Relaxed crystal structures

SrBiNbO5 (P4/mmm), relaxed in r2SCAN:
{"group": "P4/mmm", "cell": {"a": 5.622, "c": 8.132}, "sites": [["Sr", "2e", 0, 0.5, 0.5], ["Bi", "2g", 0, 0, 0.1903], ["Nb", "2h", 0.5, 0.5, 0.2492], ["O", "1c", 0.5, 0.5, 0], ["O", "1d", 0.5, 0.5, 0.5], ["O", "8r", 0.2526, 0.2526, 0.2901]]}

SrBiNbO5 (Pca21), relaxed in r2SCAN:
{"group": "Pca2_1", "cell": {"a": 5.605, "b": 14.793, "c": 5.607}, "sites": [["Sr", "4a", 0.5087, 0.4122, 0.02], ["Bi", "4a", 0.4699, 0.0846, 0.9285], ["Nb", "4a", 0.0017, 0.2819, 0.0134], ["O", "4a", 0.0587, 0.1572, 0.0552], ["O", "4a", 0.2714, 0.9999, 0.2303], ["O", "4a", 0.7574, 0.2824, 0.2921], ["O", "4a", 0.2575, 0.3044, 0.2795], ["O", "4a", 0.5325, 0.4223, 0.5449]]}

SrBiNbO5 (Pnma), relaxed in r2SCAN:
{"group": "Pnma", "cell": {"a": 5.983, "b": 3.942, "c": 19.306}, "sites": [["Sr", "4c", 0.1207, 0.25, 0.1645], ["Bi", "4c", 0.2553, 0.25, 0.4957], ["Nb", "4c", 0.4053, 0.25, 0.8226], ["O", "4c", 0.0516, 0.25, 0.3128], ["O", "4c", 0.1112, 0.25, 0.0302], ["O", "4c", 0.1392, 0.25, 0.6008], ["O", "4c", 0.1588, 0.25, 0.8788], ["O", "4c", 0.2411, 0.25, 0.7372]]}

SrBiNbO5 (Pnma), relaxed in r2SCAN:
{"group": "Pnma", "cell": {"a": 11.064, "b": 3.944, "c": 11.838}, "sites": [["Sr", "4c", 0.1041, 0.25, 0.2091], ["Bi", "4c", 0.1222, 0.25, 0.5566], ["Nb", "4c", 0.1859, 0.25, 0.8825], ["O", "4c", 0.5131, 0.25, 0.0936], ["O", "4c", 0.2543, 0.25, 0.0363], ["O", "4c", 0.2701, 0.25, 0.7473], ["O", "4c", 0.5236, 0.25, 0.6444], ["O", "4c", 0.2845, 0.25, 0.3975]]}

SrBiNbO5 (P21/c), relaxed in r2SCAN:
{"group": "P2_1/c", "cell": {"a": 3.989, "b": 11.953, "c": 10.961, "beta": 89.85}, "sites": [["Sr", "4e", 0.2368, 0.2084, 0.1107], ["Bi", "4e", 0.3025, 0.5533, 0.1247], ["Nb", "4e", 0.2511, 0.6233, 0.6789], ["O", "4e", 0.2295, 0.1139, 0.7913], ["O", "4e", 0.2625, 0.6428, 0.5148], ["O", "4e", 0.2716, 0.7385, 0.2574], ["O", "4e", 0.2814, 0.029, 0.2487], ["O", "4e", 0.3296, 0.1017, 0.5163]]}

SrBiNbO5 (Pnma), relaxed in r2SCAN+rVV10:
{"group": "Pnma", "cell": {"a": 5.902, "b": 3.944, "c": 19.011}, "sites": [["Sr", "4c", 0.1405, 0.25, 0.164], ["Bi", "4c", 0.2542, 0.25, 0.4914], ["Nb", "4c", 0.3839, 0.25, 0.8233], ["O", "4c", 0.0782, 0.25, 0.3134], ["O", "4c", 0.1193, 0.25, 0.03], ["O", "4c", 0.1096, 0.25, 0.5969], ["O", "4c", 0.13, 0.25, 0.8792], ["O", "4c", 0.2154, 0.25, 0.736]]}

SrBiNbO5 (P21/c), relaxed in r2SCAN+rVV10:
{"group": "P2_1/c", "cell": {"a": 3.968, "b": 11.905, "c": 10.849, "beta": 89.99}, "sites": [["Sr", "4e", 0.233, 0.2095, 0.1137], ["Bi", "4e", 0.2963, 0.5539, 0.1248], ["Nb", "4e", 0.2588, 0.622, 0.6749], ["O", "4e", 0.226, 0.1139, 0.7931], ["O", "4e", 0.2659, 0.6386, 0.509], ["O", "4e", 0.2747, 0.7373, 0.2513], ["O", "4e", 0.2841, 0.0298, 0.2472], ["O", "4e", 0.3322, 0.1034, 0.5154]]}

SrBiNbO5 (Pna21), relaxed in r2SCAN:
{"group": "Pna2_1", "cell": {"a": 7.517, "b": 11.05, "c": 5.58}, "sites": [["Sr", "4a", 1.0082, 0.2302, 0.735], ["Bi", "4a", 0.3411, 0.9231, 0.7117], ["Nb", "4a", 0.1746, 0.0608, 0.2474], ["O", "4a", 0.0435, 0.9812, 0.9907], ["O", "4a", 0.3905, 0.0756, 0.0621], ["O", "4a", 0.2985, 0.1081, 0.5559], ["O", "4a", 0.0713, 0.2115, 0.2039], ["O", "4a", 0.257, 0.883, 0.3532]]}

SrBiNbO5 (Cm), relaxed in r2SCAN:
{"group": "Cm", "cell": {"a": 20.207, "b": 3.965, "c": 5.913, "beta": 104.79}, "sites": [["Sr", "2a", 0.5855, 0, 0.924], ["Sr", "2a", 0.427, 0, 0.3488], ["Bi", "2a", 0.2529, 0, 0.8984], ["Bi", "2a", 0.7638, 0, 0.3958], ["Nb", "2a", 0.0744, 0, 0.4367], ["Nb", "2a", 0.9287, 0, 0.8445], ["O", "2a", 0.1283, 0, 0.2318], ["O", "2a", 0.1418, 0, 0.7331], ["O", "2a", 0.0063, 0, 0.685], ["O", "2a", 0.5617, 0, 0.4486], ["O", "2a", 0.8724, 0, 0.5045], ["O", "2a", 0.8458, 0, -0.0633], ["O", "2a", 0.9851, 0, 0.1799], ["O", "2a", 0.4384, 0, 0.857], ["O", "2a", 0.7184, 0, 0.0241], ["O", "2a", 0.2897, 0, 0.2739]]}

SrBiNbO5 (P-1), relaxed in r2SCAN:
{"group": "P-1", "cell": {"a": 10.689, "b": 7.824, "c": 5.92, "alpha": 90.04, "beta": 68.23, "gamma": 79.14}, "sites": [["Sr", "2i", 0.1581, 0.9576, 0.1428], ["Sr", "2i", 0.1612, 0.4561, 0.1377], ["Bi", "2i", 0.4899, 0.121, 0.7601], ["Bi", "2i", 0.5286, 0.6189, 0.7431], ["Nb", "2i", 0.1429, 0.2168, 0.6557], ["Nb", "2i", 0.1535, 0.7099, 0.6608], ["O", "2i", 0.2897, 0.2294, 0.3572], ["O", "2i", 0.2832, 0.6169, 0.35], ["O", "2i", 0.2718, 0.1752, 0.838], ["O", "2i", 0.2699, 0.6873, 0.8291], ["O", "2i", 0.0046, 0.1997, 0.002], ["O", "2i", 0.003, 0.261, 0.5076], ["O", "2i", 0.1528, 0.9593, 0.5912], ["O", "2i", 0.1045, 0.4737, 0.7413], ["O", "2i", 0.4263, 0.8942, 0.9575], ["O", "2i", 0.433, 0.3896, 0.9307]]}

SrBiNbO5 (P21/c), relaxed in r2SCAN:
{"group": "P2_1/c", "cell": {"a": 7.94, "b": 5.902, "c": 19.86, "beta": 101.68}, "sites": [["Sr", "4e", 0.9633, 0.9407, 0.1777], ["Sr", "4e", 0.46, 0.9854, 0.169], ["Bi", "4e", 0.1305, 0.7602, 0.0143], ["Bi", "4e", 0.6312, 0.7574, 1.0118], ["Nb", "4e", 0.2142, 0.4581, 0.1747], ["Nb", "4e", 0.7077, 0.4597, 0.1744], ["O", "4e", 0.2081, 0.2955, 0.0958], ["O", "4e", 0.6333, 0.2898, 0.0975], ["O", "4e", 0.1937, 0.7592, 0.1243], ["O", "4e", 0.6807, 0.7563, 0.1255], ["O", "4e", 0.2369, 0.6987, 0.2621], ["O", "4e", 0.7752, 0.6969, 0.264], ["O", "4e", 0.9621, 0.4776, 0.1752], ["O", "4e", 0.4731, 0.4807, 0.1979], ["O", "4e", 0.8978, 0.919, 0.0406], ["O", "4e", 0.3904, 0.9139, 0.0354]]}

SrBiNbO5 (P21/c), relaxed in r2SCAN:
{"group": "P2_1/c", "cell": {"a": 7.608, "b": 5.916, "c": 14.177, "beta": 119.93}, "sites": [["Bi", "4e", 0.1281, 0.0546, 0.1361], ["Sr", "4e", 0.257, 0.9974, 0.509], ["Nb", "4e", 0.6597, 0.9832, 0.163], ["O", "4e", 0.417, 0.1306, 0.1218], ["O", "4e", 0.7991, 0.9428, 0.3123], ["O", "4e", 0.8206, 0.1498, 0.123], ["O", "4e", 0.6087, 0.6969, 0.1041], ["O", "4e", 0.991, 0.2232, 0.9861]]}

SrLaNbO5 (Pna21), no spin, relaxed in r2SCAN:
{"group": "Pna2_1", "cell": {"a": 7.393, "b": 10.888, "c": 5.672}, "sites": [["Sr", "4a", 1.0164, 0.2239, 0.735], ["La", "4a", 0.3189, 0.9183, 0.7231], ["Nb", "4a", 0.1854, 0.0626, 0.2342], ["O", "4a", 0.0428, 0.9848, 0.9614], ["O", "4a", 0.3793, 0.079, 0.0196], ["O", "4a", 0.3136, 0.1171, 0.5157], ["O", "4a", 0.056, 0.2131, 0.1952], ["O", "4a", 0.2585, 0.887, 0.3175]]}

SrLaNbO5 (P21/c), no spin, relaxed in r2SCAN:
{"group": "P2_1/c", "cell": {"a": 3.897, "b": 6.534, "c": 19.712, "beta": 78.73}, "sites": [["Sr", "4e", 0.4296, 0.0974, 0.814], ["La", "4e", 0.2337, 0.7267, 0.5184], ["Nb", "4e", 0.0882, 0.0762, 0.654], ["O", "4e", 0.0533, 0.1754, 0.2054], ["O", "4e", 0.1149, 0.717, 0.1416], ["O", "4e", 0.1864, 0.1241, 0.5589], ["O", "4e", 0.3021, 0.0563, 0.9454], ["O", "4e", 0.4251, 0.5444, 0.8226]]}

SrBiNbO5 (P21/c), relaxed in r2SCAN:
{"group": "P2_1/c", "cell": {"a": 5.899, "b": 19.516, "c": 9.869, "beta": 126.77}, "sites": [["Sr", "4e", 0.1632, 0.17, 0.1233], ["Sr", "4e", 0.335, 0.6767, 0.8736], ["Bi", "4e", 0.1138, 0.0092, 0.8725], ["Bi", "4e", 0.3792, 0.5148, 0.1218], ["Nb", "4e", 0.0842, 0.6754, 0.1284], ["Nb", "4e", 0.4242, 0.1738, 0.8801], ["O", "4e", 0.0443, 0.0962, 0.339], ["O", "4e", 0.1192, 0.1238, 0.8656], ["O", "4e", 0.1483, 0.2375, 0.3482], ["O", "4e", 0.1997, 0.181, 0.6257], ["O", "4e", 0.2165, 0.0375, 0.1258], ["O", "4e", 0.2972, 0.7399, 0.597], ["O", "4e", 0.2967, 0.5381, 0.8749], ["O", "4e", 0.364, 0.5987, 0.5845], ["O", "4e", 0.372, 0.6237, 0.1158], ["O", "4e", 0.4006, 0.6924, 0.3746]]}
